Relaxed crystal structures

TaB2 (I41/amd), relaxed in r2SCAN:
{"group": "I4_1/amd", "origin": 2, "cell": {"a": 3.189, "c": 10.739}, "sites": [["Ta", "4a", 0, 0.75, 0.125], ["B", "8e", 0, 0.25, 0.2917]]}

MoB2 (I41/amd), relaxed in r2SCAN:
{"group": "I4_1/amd", "origin": 2, "cell": {"a": 3.108, "c": 10.773}, "sites": [["Mo", "4a", 0, 0.75, 0.125], ["B", "8e", 0, 0.25, 0.2906]]}

Ga2Sn (I41/amd), relaxed in r2SCAN:
{"group": "I4_1/amd", "origin": 2, "cell": {"a": 5.405, "c": 8.839}, "sites": [["Sn", "4a", 0, 0.75, 0.125], ["Ga", "8e", 0, 0.25, 0.2242]]}

NbB2 (I41/amd), relaxed in LDA:
{"group": "I4_1/amd", "origin": 2, "cell": {"a": 3.164, "c": 10.696}, "sites": [["Nb", "4a", 0, 0.75, 0.125], ["B", "8e", 0, 0.25, 0.2917]]}
